Relaxed structures from a DFT study of the gas-phase ligand exchange TaF5 + SiH2Cl2 → TaClF4 + SiH2ClF

They can include metastable forms and fragments. Learned potentials proposed many of the starting structures.

The products' complex (2 Cl, 5 F, 2 H, 1 Si and 1 Ta atoms, singlet), relaxed in ωB97X-D3(BJ):
11
pbc="F F F"
Ta 0.969 -0.13 -1.28
F 0.031 -1.425 -2.242
F -0.379 1.104 -1.711
F -0.638 -0.678 0.263
F 1.856 -1.502 -0.367
F 2.238 0.316 -2.526
Cl -2.912 -0.724 2.08
Si -1.173 0.178 1.575
H -0.18 -0.015 2.636
H -1.423 1.547 1.119
Cl 1.611 1.329 0.453

The reactants' complex (2 Cl, 5 F, 2 H, 1 Si and 1 Ta atoms, singlet), relaxed in ωB97X-D3(BJ):
11
pbc="F F F"
Ta 1.223 -0.978 0.587
F 3.011 -1.415 0.582
F 1.175 0.358 -0.766
F 0.635 -2.194 -0.72
F 1.284 0.424 1.837
F 0.565 -2.116 1.917
Cl -1.422 -0.308 0.582
Si -1.437 1.272 -0.805
H -1.102 0.71 -2.117
H -0.568 2.329 -0.279
Cl -3.363 1.919 -0.817
